Relaxed crystal structures

Ba3Bi2MgO9 (P63/mmc), relaxed in r2SCAN:
{"group": "P6_3/mmc", "cell": {"a": 5.966, "c": 14.897}, "sites": [["Ba", "2b", 0, 0, 0.25], ["Ba", "4f", "1/3", "2/3", 0.9109], ["Mg", "2a", 0, 0, 0], ["Bi", "4f", "1/3", "2/3", 0.1496], ["O", "6h", 0.4882, 0.9764, 0.25], ["O", "12k", 0.1634, 0.3268, 0.4185]]}

Ba2ZnPoO6 (Fm-3m), relaxed in r2SCAN:
{"group": "Fm-3m", "cell": {"a": 8.303}, "sites": [["Ba", "8c", 0.25, 0.25, 0.25], ["Zn", "4a", 0, 0, 0], ["Po", "4b", 0.5, 0.5, 0.5], ["O", "24e", 0.2528, 0, 0]]}

Ba8Bi4Sc3GaO24 (Pm-3m), relaxed in r2SCAN:
{"group": "Pm-3m", "cell": {"a": 8.345}, "sites": [["Ba", "8g", 0.2476, 0.2476, 0.2476], ["Ga", "1a", 0, 0, 0], ["Sc", "3c", 0, 0.5, 0.5], ["Bi", "3d", 0.5, 0, 0], ["Bi", "1b", 0.5, 0.5, 0.5], ["O", "6e", 0.2437, 0, 0], ["O", "6f", 0.2493, 0.5, 0.5], ["O", "12h", 0.2492, 0.5, 0]]}

KBaScPoO6 (F-43m), relaxed in r2SCAN:
{"group": "F-43m", "cell": {"a": 8.283}, "sites": [["Ba", "4c", 0.25, 0.25, 0.25], ["K", "4d", 0.75, 0.75, 0.75], ["Sc", "4a", 0, 0, 0], ["Po", "4b", 0.5, 0.5, 0.5], ["O", "24f", 0.2538, 0, 0]]}

KBaScPoO6 (P4/nmm), relaxed in r2SCAN:
{"group": "P4/nmm", "origin": 2, "cell": {"a": 5.856, "c": 8.312}, "sites": [["Ba", "2a", 0.75, 0.25, 0], ["K", "2b", 0.75, 0.25, 0.5], ["Po", "2c", 0.25, 0.25, 0.2533], ["Sc", "2c", 0.25, 0.25, 0.7403], ["O", "2c", 0.25, 0.25, 0.0039], ["O", "2c", 0.25, 0.25, 0.4954], ["O", "8j", 0.4963, 0.4963, 0.2415]]}

KBaScPoO6 (R-3m), relaxed in r2SCAN:
{"group": "R-3m", "cell": {"a": 5.963, "c": 29.758}, "sites": [["Ba", "6c", 0, 0, 0.1255], ["K", "6c", 0, 0, 0.2789], ["Sc", "6c", 0, 0, 0.4023], ["Po", "3a", 0, 0, 0], ["Po", "3b", 0, 0, 0.5], ["O", "18h", 0.1538, 0.8462, 0.4574], ["O", "18h", 0.1757, 0.8243, 0.626]]}
